Relaxed structures from a DFT study of Al on Zn's site at the inversion domain boundary of the type IDB* on (10-10) in ZnO (P63mc)

They can include metastable forms and reference structures, such as a clean host or a free molecule. Learned potentials proposed many of the starting structures, and made any amorphous part.

A guest at one site (AlO144Zn143, charge +1), relaxed in r2SCAN:
288
Lattice="9.7068 0 0 0 10.4233 0 0 0 33.7427" pbc="T T T"
O 0.011 3.184 0.888
O 3.222 3.184 0.888
O 6.47 3.203 0.882
Zn 0.002 5.172 0.875
Zn 3.231 5.172 0.875
Zn 6.47 5.182 0.87
O 0.003 8.415 0.896
O 3.231 8.415 0.896
O 6.47 8.415 0.888
Zn 3.247 10.383 0.884
Zn 6.47 10.392 0.878
Zn 9.694 10.382 0.883
O 4.847 0.599 1.827
O 8.094 0.598 1.827
Zn 1.617 2.569 1.804
Zn 4.857 2.579 1.799
Zn 8.084 2.579 1.798
O 1.617 5.818 1.83
O 4.848 5.795 1.819
O 8.092 5.795 1.818
Zn 1.617 7.778 1.796
Zn 4.857 7.77 1.802
Zn 8.083 7.77 1.801
O 1.617 0.532 1.984
O 1.617 3.183 3.674
O 4.841 3.182 3.683
O 8.099 3.182 3.683
Zn 1.617 5.161 3.681
Zn 4.849 5.172 3.683
Zn 8.092 5.172 3.683
O 4.846 8.418 3.676
O 8.094 8.418 3.676
O 1.617 8.588 3.677
Al 1.617 10.383 3.679
Zn 4.86 10.386 3.677
Zn 8.08 10.386 3.677
O 0.143 0.534 4.521
O 3.09 0.534 4.52
O 6.47 0.596 4.605
Zn 0.002 2.569 4.602
Zn 3.231 2.569 4.602
Zn 6.47 2.58 4.609
O 0.011 5.825 4.599
O 3.223 5.825 4.599
O 6.47 5.802 4.602
Zn 3.241 7.784 4.604
Zn 6.47 7.775 4.6
Zn 9.699 7.783 4.603
O 0.001 3.206 6.448
O 3.233 3.206 6.448
O 6.471 3.223 6.463
Zn 0 5.196 6.49
Zn 3.235 5.196 6.49
Zn 6.471 5.205 6.496
O 0.008 8.432 6.454
O 3.227 8.433 6.454
O 6.471 8.426 6.459
Zn 0.011 10.401 6.505
Zn 3.224 10.402 6.504
Zn 6.471 10.402 6.5
O 1.617 0.609 7.38
O 4.84 0.603 7.359
O 8.101 0.603 7.359
Zn 1.617 2.642 7.396
Zn 4.855 2.64 7.388
Zn 8.087 2.639 7.388
O 1.617 5.794 7.392
O 4.847 5.804 7.388
O 8.094 5.804 7.388
Zn 1.617 7.821 7.393
Zn 4.851 7.832 7.384
Zn 8.09 7.832 7.384
O 1.618 2.672 9.344
O 4.853 2.665 9.338
O 8.09 2.665 9.338
O 1.618 7.876 9.342
O 4.852 7.883 9.337
O 8.091 7.883 9.337
Zn 1.618 0.648 9.374
Zn 4.85 0.641 9.359
Zn 8.093 0.641 9.359
Zn 1.618 5.847 9.379
Zn 4.853 5.855 9.373
Zn 8.09 5.855 9.373
O 6.471 0.04 10.249
O 0 0.037 10.26
O 3.236 0.037 10.26
Zn 3.239 3.27 10.273
Zn 6.472 3.269 10.267
Zn 9.704 3.27 10.273
O 3.238 5.248 10.271
O 6.472 5.249 10.266
O 9.705 5.248 10.272
Zn 0.001 8.479 10.269
Zn 3.236 8.479 10.269
Zn 6.471 8.481 10.264
Zn 6.472 0.667 12.142
O 0 2.642 12.133
O 3.237 2.642 12.133
O 6.472 2.642 12.128
O 0.001 7.856 12.132
O 3.237 7.856 12.132
O 6.472 7.857 12.127
Zn 0 0.667 12.151
Zn 3.237 0.667 12.151
Zn 0 5.881 12.158
Zn 3.237 5.881 12.157
Zn 6.472 5.881 12.153
O 1.619 0.035 13.064
O 4.857 0.035 13.062
O 8.088 0.035 13.062
Zn 1.619 3.267 13.078
Zn 4.856 3.267 13.077
Zn 8.088 3.267 13.077
O 1.619 5.246 13.069
O 4.856 5.246 13.068
O 8.089 5.246 13.068
Zn 1.619 8.479 13.078
Zn 4.856 8.479 13.076
Zn 8.089 8.479 13.076
Zn 1.619 0.659 14.946
Zn 4.856 0.659 14.944
Zn 8.089 0.659 14.944
O 1.619 2.637 14.937
O 4.855 2.637 14.936
O 8.09 2.637 14.936
Zn 1.619 5.871 14.949
Zn 4.855 5.871 14.948
Zn 8.09 5.871 14.948
O 1.619 7.849 14.937
O 4.855 7.849 14.935
O 8.09 7.849 14.935
O 0.001 0.031 15.87
O 3.238 0.031 15.869
O 6.472 0.031 15.87
Zn 0.001 3.263 15.879
Zn 3.237 3.263 15.879
Zn 6.472 3.263 15.879
O 0.001 5.242 15.872
O 3.237 5.242 15.872
O 6.472 5.242 15.873
Zn 0.001 8.475 15.879
Zn 3.237 8.475 15.879
Zn 6.472 8.475 15.879
Zn 0.001 0.657 17.745
Zn 3.237 0.657 17.745
Zn 6.473 0.657 17.746
O 0.001 2.636 17.742
O 3.237 2.636 17.742
O 6.473 2.636 17.742
Zn 0.001 5.869 17.747
Zn 3.237 5.869 17.747
Zn 6.473 5.869 17.747
O 0.001 7.848 17.742
O 3.237 7.848 17.742
O 6.473 7.848 17.742
O 1.619 0.032 18.677
O 4.855 0.032 18.677
O 8.09 0.032 18.677
Zn 1.619 3.264 18.679
Zn 4.855 3.264 18.679
Zn 8.09 3.264 18.679
O 1.619 5.243 18.678
O 4.855 5.243 18.678
O 8.09 5.243 18.678
Zn 1.619 8.476 18.679
Zn 4.855 8.476 18.679
Zn 8.09 8.476 18.679
Zn 1.619 0.66 20.548
Zn 4.855 0.661 20.548
Zn 8.09 0.661 20.548
O 1.619 2.64 20.548
O 4.855 2.64 20.548
O 8.09 2.64 20.548
Zn 1.619 5.872 20.548
Zn 4.855 5.872 20.549
Zn 8.09 5.872 20.548
O 1.619 7.852 20.548
O 4.855 7.852 20.548
O 8.09 7.852 20.548
O 0.001 0.037 21.483
O 3.237 0.037 21.483
O 6.473 0.037 21.483
Zn 0.001 3.273 21.473
Zn 3.237 3.273 21.473
Zn 6.473 3.273 21.473
O 0.001 5.249 21.482
O 3.237 5.249 21.482
O 6.473 5.249 21.482
Zn 0.001 8.485 21.474
Zn 3.237 8.485 21.474
Zn 6.473 8.485 21.474
O 0.001 2.642 23.349
O 3.237 2.642 23.349
O 6.472 2.642 23.349
Zn 0 0.662 23.357
Zn 3.237 0.662 23.357
Zn 6.472 0.662 23.357
Zn 0.001 5.874 23.356
Zn 3.237 5.874 23.356
Zn 6.472 5.874 23.356
O 0.001 7.855 23.351
O 3.237 7.855 23.351
O 6.472 7.855 23.351
O 1.619 0.062 24.276
O 4.855 0.062 24.277
O 8.089 0.062 24.277
Zn 1.619 3.245 24.255
Zn 4.855 3.245 24.256
Zn 8.09 3.245 24.256
O 1.619 5.273 24.274
O 4.854 5.273 24.274
O 8.09 5.273 24.274
Zn 1.619 8.457 24.258
Zn 4.855 8.457 24.259
Zn 8.09 8.457 24.259
Zn 1.618 0.027 26.237
Zn 4.855 0.027 26.239
Zn 8.088 0.027 26.239
O 1.618 3.209 26.232
O 4.855 3.209 26.233
O 8.088 3.209 26.233
Zn 1.618 5.239 26.235
Zn 4.854 5.239 26.236
Zn 8.088 5.239 26.235
O 1.618 8.421 26.235
O 4.854 8.421 26.236
O 8.089 8.421 26.236
Zn 0 2.605 27.132
Zn 3.236 2.605 27.132
Zn 6.471 2.605 27.134
Zn 0 7.817 27.135
Zn 3.236 7.817 27.135
Zn 6.471 7.818 27.139
O 0 0.623 27.163
O 3.236 0.623 27.163
O 6.471 0.623 27.168
O 0 5.835 27.159
O 3.236 5.835 27.159
O 6.471 5.836 27.161
O -0.001 3.219 29.024
O 3.236 3.219 29.024
O 6.471 3.219 29.027
Zn 3.236 5.194 29.016
Zn 6.471 5.195 29.019
Zn 9.706 5.194 29.016
O 0 8.431 29.028
O 3.235 8.431 29.028
O 6.471 8.432 29.032
Zn -0.001 10.405 29.02
Zn 3.236 10.405 29.02
Zn 6.471 10.407 29.028
Zn 1.617 2.59 29.936
Zn 4.852 2.59 29.94
Zn 8.089 2.59 29.94
Zn 1.617 7.8 29.942
Zn 4.852 7.803 29.946
Zn 8.09 7.803 29.946
O 1.617 0.61 29.966
O 4.849 0.611 29.972
O 8.092 0.611 29.972
O 1.617 5.822 29.959
O 4.852 5.824 29.961
O 8.089 5.824 29.961
O 1.617 3.209 31.824
O 4.851 3.209 31.829
O 8.09 3.209 31.828
Zn 1.617 5.188 31.81
Zn 4.852 5.189 31.813
Zn 8.088 5.188 31.813
O 1.617 8.418 31.833
O 4.848 8.425 31.835
O 8.093 8.425 31.835
Zn 1.617 10.393 31.813
Zn 4.847 10.402 31.825
Zn 8.094 10.402 31.825
Zn 0.001 2.581 32.736
Zn 3.233 2.582 32.737
Zn 6.47 2.579 32.74
Zn -0.001 7.785 32.746
Zn 3.235 7.785 32.747
Zn 6.47 7.793 32.743
O 0.014 0.6 32.792
O 3.22 0.6 32.792
O 6.47 0.601 32.77
O 0.001 5.808 32.768
O 3.233 5.808 32.768
O 6.47 5.815 32.76

A guest at one site (AlO144Zn143, charge +1), relaxed in r2SCAN:
288
Lattice="9.7068 0 0 0 10.4233 0 0 0 33.7427" pbc="T T T"
O 6.471 3.19 0.879
Zn 0.003 5.168 0.876
Zn 3.233 5.168 0.877
Zn 6.471 5.177 0.868
O 0.011 8.417 0.885
O 3.224 8.417 0.885
O 6.471 8.394 0.882
Zn 3.242 10.378 0.874
Zn 6.471 10.37 0.878
Zn 9.7 10.378 0.874
O 0.144 3.128 0.963
O 3.091 3.128 0.963
O 4.847 0.59 1.808
O 8.095 0.59 1.808
O 1.617 0.761 1.808
Al 1.618 2.555 1.806
Zn 4.861 2.558 1.81
Zn 8.081 2.557 1.81
O 1.618 5.779 1.81
O 4.843 5.778 1.802
O 8.099 5.778 1.802
Zn 1.618 7.755 1.806
Zn 4.85 7.767 1.804
Zn 8.092 7.767 1.804
O 1.618 3.135 3.499
O 4.848 3.203 3.657
O 8.094 3.203 3.657
Zn 1.618 5.174 3.682
Zn 4.858 5.184 3.689
Zn 8.085 5.184 3.689
O 1.618 8.422 3.655
O 4.849 8.4 3.666
O 8.093 8.4 3.666
Zn 1.618 10.383 3.69
Zn 4.858 10.375 3.685
Zn 8.084 10.375 3.685
O 0.004 0.599 4.588
O 3.231 0.599 4.588
O 6.471 0.599 4.596
Zn 3.247 2.563 4.594
Zn 6.471 2.572 4.6
Zn 9.695 2.563 4.594
O 0.012 5.791 4.597
O 3.224 5.791 4.597
O 6.471 5.81 4.603
Zn 0.004 7.775 4.604
Zn 3.232 7.775 4.604
Zn 6.471 7.786 4.609
O 0.014 3.221 6.428
O 3.221 3.221 6.428
O 6.471 3.223 6.451
Zn 0.002 5.206 6.503
Zn 3.234 5.206 6.503
Zn 6.471 5.204 6.5
O 0.002 8.429 6.454
O 3.234 8.429 6.454
O 6.471 8.436 6.462
Zn 0.001 10.409 6.492
Zn 3.235 10.409 6.492
Zn 6.471 10.417 6.496
O 1.618 0.597 7.385
O 4.849 0.605 7.381
O 8.093 0.605 7.381
Zn 1.618 2.624 7.387
Zn 4.847 2.634 7.374
Zn 8.095 2.634 7.374
O 1.618 5.81 7.396
O 4.852 5.809 7.391
O 8.091 5.809 7.391
Zn 1.618 7.843 7.392
Zn 4.853 7.842 7.388
Zn 8.089 7.842 7.388
O 1.618 2.673 9.337
O 4.85 2.68 9.329
O 8.092 2.68 9.329
O 1.618 7.888 9.345
O 4.853 7.886 9.343
O 8.089 7.886 9.343
Zn 1.618 0.643 9.371
Zn 4.852 0.651 9.366
Zn 8.09 0.651 9.366
Zn 1.618 5.861 9.38
Zn 4.853 5.859 9.375
Zn 8.089 5.859 9.376
O 3.237 0.045 10.267
O 6.471 0.047 10.263
O 9.705 0.045 10.267
Zn 0 3.274 10.267
Zn 3.235 3.274 10.267
Zn 6.471 3.274 10.259
O 0 5.254 10.273
O 3.236 5.254 10.273
O 6.471 5.254 10.27
Zn 3.237 8.487 10.271
Zn 6.471 8.489 10.267
Zn 9.705 8.487 10.271
Zn 6.471 0.673 12.15
O 0 2.648 12.131
O 3.236 2.648 12.131
O 6.471 2.649 12.126
O 0 7.86 12.135
O 3.236 7.86 12.135
O 6.471 7.861 12.132
Zn -0.001 0.673 12.153
Zn 3.236 0.673 12.153
Zn -0.001 5.885 12.157
Zn 3.236 5.885 12.157
Zn 6.471 5.885 12.154
O 1.618 0.039 13.069
O 4.854 0.039 13.068
O 8.088 0.039 13.068
Zn 1.618 3.271 13.076
Zn 4.855 3.271 13.074
Zn 8.087 3.271 13.074
O 1.618 5.25 13.071
O 4.854 5.25 13.071
O 8.088 5.25 13.071
Zn 1.618 8.483 13.078
Zn 4.854 8.483 13.078
Zn 8.088 8.483 13.078
Zn 1.618 0.662 14.947
Zn 4.853 0.662 14.946
Zn 8.088 0.662 14.946
O 1.617 2.641 14.938
O 4.854 2.641 14.937
O 8.088 2.641 14.937
Zn 1.618 5.874 14.949
Zn 4.853 5.874 14.948
Zn 8.088 5.874 14.948
O 1.617 7.852 14.94
O 4.853 7.852 14.939
O 8.088 7.852 14.939
O -0.001 0.034 15.874
O 3.236 0.034 15.874
O 6.471 0.034 15.875
Zn -0.001 3.266 15.878
Zn 3.236 3.266 15.878
Zn 6.471 3.266 15.878
O -0.001 5.245 15.876
O 3.236 5.245 15.876
O 6.471 5.245 15.876
Zn -0.001 8.478 15.879
Zn 3.236 8.478 15.879
Zn 6.471 8.478 15.88
Zn 0 0.66 17.746
Zn 3.235 0.66 17.746
Zn 6.471 0.66 17.747
O 0 2.639 17.744
O 3.235 2.639 17.744
O 6.471 2.639 17.745
Zn 0 5.871 17.747
Zn 3.235 5.871 17.747
Zn 6.471 5.871 17.747
O 0 7.85 17.745
O 3.235 7.85 17.745
O 6.471 7.85 17.745
O 1.617 0.034 18.681
O 4.853 0.034 18.681
O 8.089 0.034 18.681
Zn 1.617 3.267 18.679
Zn 4.853 3.267 18.679
Zn 8.089 3.267 18.679
O 1.617 5.245 18.681
O 4.853 5.245 18.681
O 8.089 5.245 18.681
Zn 1.617 8.479 18.679
Zn 4.853 8.479 18.679
Zn 8.089 8.479 18.679
Zn 1.617 0.663 20.549
Zn 4.853 0.663 20.548
Zn 8.089 0.663 20.548
Zn 1.617 5.875 20.549
Zn 4.853 5.875 20.549
Zn 8.089 5.875 20.549
O 1.617 2.643 20.552
O 4.853 2.643 20.551
O 8.089 2.643 20.551
O 1.617 7.854 20.551
O 4.853 7.854 20.551
O 8.089 7.854 20.551
O 0 0.04 21.486
O 3.235 0.04 21.486
O 6.471 0.04 21.486
Zn -0.001 3.276 21.475
Zn 3.235 3.276 21.475
Zn 6.471 3.276 21.474
O 0 5.252 21.486
O 3.235 5.252 21.486
O 6.471 5.252 21.486
Zn 0 8.488 21.473
Zn 3.235 8.488 21.473
Zn 6.471 8.488 21.473
Zn -0.001 0.666 23.357
Zn 3.236 0.666 23.357
Zn 6.471 0.666 23.356
O 3.236 2.647 23.355
O 6.471 2.647 23.354
O 9.706 2.647 23.355
Zn -0.001 5.877 23.356
Zn 3.236 5.877 23.356
Zn 6.471 5.877 23.356
O -0.001 7.858 23.352
O 3.236 7.858 23.352
O 6.471 7.858 23.352
O 1.617 0.067 24.278
O 4.854 0.068 24.279
O 8.088 0.067 24.279
Zn 1.617 3.249 24.258
Zn 4.854 3.249 24.26
Zn 8.088 3.249 24.26
O 1.618 5.277 24.277
O 4.853 5.277 24.278
O 8.088 5.277 24.278
Zn 1.617 8.462 24.255
Zn 4.853 8.463 24.256
Zn 8.088 8.462 24.256
Zn 1.618 0.032 26.236
Zn 4.855 0.032 26.238
Zn 8.087 0.032 26.238
O 1.618 3.213 26.239
O 4.856 3.213 26.241
O 8.086 3.213 26.241
Zn 1.618 5.243 26.235
Zn 4.854 5.244 26.236
Zn 8.088 5.244 26.236
O 1.618 8.425 26.234
O 4.854 8.425 26.235
O 8.088 8.425 26.235
Zn 3.236 2.607 27.135
Zn 6.471 2.608 27.144
Zn 9.706 2.607 27.135
Zn 0 7.819 27.13
Zn 3.236 7.819 27.13
Zn 6.471 7.82 27.134
O -0.001 0.626 27.164
O 3.236 0.626 27.164
O 6.471 0.627 27.17
O 0 5.838 27.161
O 3.235 5.838 27.161
O 6.471 5.838 27.166
O 3.237 3.215 29.035
O 6.471 3.215 29.047
O 9.705 3.215 29.035
Zn -0.001 5.191 29.013
Zn 3.236 5.19 29.013
Zn 6.471 5.191 29.018
O -0.001 8.428 29.026
O 3.236 8.428 29.026
O 6.471 8.429 29.031
Zn 3.237 10.403 29.017
Zn 6.471 10.404 29.024
Zn 9.705 10.403 29.017
Zn 1.618 2.582 29.939
Zn 1.618 7.796 29.934
Zn 4.852 7.795 29.939
Zn 8.09 7.795 29.939
O 1.617 0.605 29.965
O 4.851 0.607 29.97
O 8.091 0.607 29.97
Zn 4.85 2.584 29.953
Zn 8.092 2.584 29.953
O 1.618 5.816 29.958
O 4.851 5.815 29.962
O 8.091 5.815 29.962
O 1.617 3.205 31.836
Zn 1.618 5.185 31.804
Zn 4.856 5.182 31.811
Zn 8.087 5.182 31.81
O 1.618 8.399 31.829
O 4.848 8.406 31.83
O 8.095 8.406 31.83
Zn 1.617 10.373 31.807
Zn 4.851 10.382 31.817
Zn 8.091 10.382 31.817
O 4.84 3.199 31.858
O 8.102 3.199 31.858
Zn 0.011 2.556 32.737
Zn 3.224 2.556 32.737
Zn 6.471 2.554 32.741
Zn 0.001 7.771 32.748
Zn 3.235 7.771 32.748
Zn 6.471 7.781 32.742
O 0.008 0.59 32.768
O 3.227 0.59 32.768
O 6.471 0.582 32.763
O 0.001 5.784 32.772
O 3.234 5.784 32.772
O 6.471 5.801 32.756

A guest at one site (AlO144Zn143, charge +1), relaxed in r2SCAN:
288
Lattice="9.7068 0 0 0 10.4233 0 0 0 33.7427" pbc="T T T"
O 0 3.174 0.872
O 3.225 3.173 0.881
O 6.482 3.173 0.881
Zn 0 5.151 0.876
Zn 3.233 5.162 0.878
Zn 6.475 5.162 0.878
O 3.229 8.409 0.875
O 6.478 8.409 0.875
O 0 8.579 0.875
Al 0 10.373 0.875
Zn 3.244 10.376 0.871
Zn 6.463 10.376 0.871
O 1.473 0.524 1.719
O 8.234 0.524 1.719
O 4.853 0.586 1.803
Zn 1.615 2.563 1.806
Zn 4.854 2.573 1.815
Zn 8.092 2.563 1.806
O 1.606 5.813 1.798
O 4.854 5.79 1.801
O 8.101 5.813 1.798
Zn 1.625 7.774 1.809
Zn 4.854 7.766 1.805
Zn 8.082 7.774 1.809
O 1.616 3.185 3.653
O 4.853 3.201 3.669
O 8.091 3.185 3.653
Zn 1.617 5.172 3.679
Zn 4.854 5.181 3.686
Zn 8.09 5.172 3.679
O 1.61 8.414 3.657
O 4.853 8.406 3.662
O 8.097 8.414 3.657
Zn 1.606 10.38 3.69
Zn 4.854 10.378 3.686
Zn 8.101 10.38 3.69
O 0 0.605 4.588
O 3.222 0.6 4.567
O 6.485 0.6 4.567
Zn 0 2.582 4.615
Zn 3.238 2.58 4.608
Zn 6.469 2.58 4.608
O 0 5.8 4.596
O 3.23 5.808 4.594
O 6.477 5.808 4.594
Zn 0 7.771 4.613
Zn 3.234 7.78 4.603
Zn 6.473 7.78 4.603
O 0 3.226 6.461
O 3.234 3.225 6.457
O 6.474 3.225 6.457
Zn 0 5.208 6.5
Zn 3.235 5.208 6.495
Zn 6.473 5.208 6.495
O 0 8.438 6.456
O 3.234 8.44 6.451
O 6.473 8.44 6.451
Zn 0 10.418 6.496
Zn 3.233 10.42 6.481
Zn 6.474 10.42 6.481
O 1.62 0.604 7.381
O 4.854 0.606 7.368
O 8.088 0.604 7.381
Zn 1.618 2.635 7.391
Zn 4.854 2.638 7.386
Zn 8.089 2.636 7.391
O 1.619 5.816 7.389
O 4.854 5.817 7.384
O 8.089 5.816 7.39
Zn 1.62 7.846 7.389
Zn 4.854 7.848 7.382
Zn 8.088 7.846 7.389
O 1.618 2.671 9.345
O 4.854 2.67 9.339
O 8.089 2.671 9.345
O 1.618 7.886 9.343
O 4.854 7.887 9.338
O 8.089 7.886 9.343
Zn 1.619 0.644 9.368
Zn 4.854 0.642 9.358
Zn 8.089 0.643 9.367
Zn 1.618 5.858 9.373
Zn 4.854 5.859 9.368
Zn 8.089 5.858 9.373
O 0 0.041 10.266
O 3.238 0.042 10.264
O 6.469 0.042 10.264
Zn 0 3.272 10.27
Zn 3.237 3.272 10.268
Zn 6.47 3.272 10.268
O 0 5.253 10.27
O 3.237 5.252 10.268
O 6.47 5.252 10.268
Zn 0 8.484 10.269
Zn 3.237 8.484 10.268
Zn 6.47 8.484 10.268
Zn 3.237 0.67 12.149
Zn 6.471 0.67 12.149
O 0 2.646 12.135
O 3.237 2.646 12.134
O 6.471 2.646 12.134
O 0 7.858 12.135
O 3.236 7.858 12.134
O 6.471 7.857 12.134
Zn 0 0.67 12.151
Zn 0 5.882 12.154
Zn 3.237 5.882 12.152
Zn 6.471 5.882 12.152
O 1.619 0.036 13.068
O 4.854 0.036 13.068
O 8.089 0.036 13.068
Zn 1.619 3.268 13.076
Zn 4.854 3.268 13.076
Zn 8.089 3.268 13.076
O 1.619 5.248 13.07
O 4.854 5.248 13.07
O 8.089 5.248 13.07
Zn 1.619 8.48 13.076
Zn 4.854 8.48 13.077
Zn 8.089 8.48 13.076
Zn 1.618 0.66 14.945
Zn 4.854 0.66 14.945
Zn 8.089 0.66 14.945
O 1.618 2.638 14.939
O 4.854 2.638 14.939
O 8.089 2.638 14.939
Zn 1.618 5.872 14.946
Zn 4.854 5.872 14.946
Zn 8.089 5.872 14.946
O 1.618 7.85 14.939
O 4.854 7.85 14.94
O 8.089 7.85 14.939
O 0 0.032 15.874
O 3.236 0.032 15.875
O 6.472 0.032 15.875
Zn 0 3.264 15.878
Zn 3.236 3.264 15.878
Zn 6.472 3.264 15.878
O 0 5.243 15.875
O 3.236 5.243 15.875
O 6.472 5.243 15.875
Zn 0 8.476 15.878
Zn 3.236 8.476 15.878
Zn 6.472 8.476 15.878
Zn 0 0.658 17.746
Zn 3.236 0.658 17.746
Zn 6.472 0.658 17.746
O 0 2.637 17.745
O 3.236 2.637 17.745
O 6.472 2.637 17.745
Zn 0 5.87 17.746
Zn 3.236 5.87 17.746
Zn 6.472 5.87 17.746
O 0 7.849 17.746
O 3.236 7.849 17.746
O 6.472 7.849 17.746
O 1.618 0.033 18.682
O 4.854 0.033 18.682
O 8.089 0.033 18.682
Zn 1.618 3.266 18.677
Zn 4.854 3.266 18.677
Zn 8.089 3.266 18.677
O 1.618 5.244 18.681
O 4.854 5.244 18.681
O 8.089 5.245 18.681
Zn 1.618 8.478 18.678
Zn 4.854 8.478 18.678
Zn 8.089 8.478 18.678
Zn 1.619 0.663 20.548
Zn 4.854 0.663 20.548
Zn 8.089 0.663 20.548
Zn 1.618 5.875 20.547
Zn 4.854 5.875 20.547
Zn 8.089 5.875 20.547
O 1.619 2.642 20.551
O 4.854 2.642 20.55
O 8.089 2.642 20.551
O 1.619 7.854 20.552
O 4.854 7.854 20.552
O 8.089 7.854 20.552
O 0 0.04 21.487
O 3.237 0.041 21.489
O 6.471 0.041 21.489
Zn 0 3.277 21.47
Zn 3.236 3.277 21.471
Zn 6.471 3.277 21.471
O 0 5.252 21.485
O 3.236 5.252 21.486
O 6.471 5.252 21.486
Zn 0 8.488 21.472
Zn 3.236 8.488 21.473
Zn 6.471 8.488 21.473
Zn 0 0.666 23.356
Zn 3.237 0.667 23.358
Zn 6.47 0.667 23.358
O 0 2.647 23.351
O 3.237 2.647 23.352
O 6.471 2.647 23.352
Zn 0 5.879 23.354
Zn 3.237 5.88 23.355
Zn 6.471 5.88 23.355
O 0 7.86 23.353
O 3.237 7.861 23.355
O 6.47 7.861 23.355
O 1.618 0.068 24.281
O 4.854 0.07 24.288
O 8.089 0.068 24.281
Zn 1.618 3.252 24.251
Zn 4.854 3.252 24.254
Zn 8.089 3.252 24.251
O 1.618 5.28 24.277
O 4.854 5.279 24.279
O 8.089 5.28 24.277
Zn 1.618 8.463 24.256
Zn 4.854 8.465 24.26
Zn 8.089 8.463 24.256
Zn 1.619 0.03 26.238
Zn 4.854 0.031 26.247
Zn 8.089 0.03 26.238
O 1.619 3.211 26.232
O 4.854 3.211 26.235
O 8.089 3.211 26.232
Zn 1.619 5.242 26.234
Zn 4.854 5.243 26.237
Zn 8.089 5.242 26.234
O 1.618 8.424 26.237
O 4.854 8.425 26.241
O 8.089 8.424 26.237
Zn 0 2.605 27.125
Zn 3.235 2.605 27.129
Zn 6.472 2.605 27.129
Zn 0 7.815 27.131
Zn 3.235 7.818 27.135
Zn 6.473 7.818 27.135
O 0 0.623 27.17
O 3.232 0.624 27.176
O 6.475 0.624 27.176
O 0 5.835 27.162
O 3.235 5.837 27.164
O 6.472 5.837 27.164
O 0 3.213 29.022
O 3.234 3.212 29.027
O 6.473 3.212 29.027
Zn 0 5.188 29.013
Zn 3.236 5.189 29.017
Zn 6.472 5.189 29.017
O 0 8.421 29.032
O 3.231 8.429 29.034
O 6.476 8.429 29.034
Zn 0 10.393 29.016
Zn 3.23 10.403 29.029
Zn 6.477 10.403 29.029
Zn 1.616 2.584 29.932
Zn 4.854 2.582 29.935
Zn 8.091 2.584 29.932
Zn 1.618 7.787 29.943
Zn 4.854 7.796 29.939
Zn 8.09 7.787 29.943
O 1.603 0.602 29.99
O 4.854 0.603 29.968
O 8.104 0.602 29.99
O 1.616 5.81 29.966
O 4.854 5.817 29.959
O 8.091 5.81 29.966
O 1.606 3.182 31.829
O 4.853 3.2 31.822
O 8.101 3.182 31.829
Zn 1.615 5.169 31.816
Zn 4.854 5.179 31.81
Zn 8.093 5.169 31.816
O 1.614 8.412 31.837
O 4.854 8.412 31.829
O 8.093 8.412 31.837
Zn 1.63 10.379 31.824
Zn 4.853 10.389 31.818
Zn 8.077 10.379 31.824
Zn 0 2.565 32.745
Zn 3.24 2.575 32.74
Zn 6.467 2.575 32.739
Zn 0 7.774 32.738
Zn 3.241 7.766 32.743
Zn 6.466 7.766 32.743
O 3.23 0.594 32.767
O 6.477 0.594 32.767
O 0 5.814 32.77
O 3.232 5.791 32.759
O 6.476 5.791 32.759
O 0 0.527 32.925
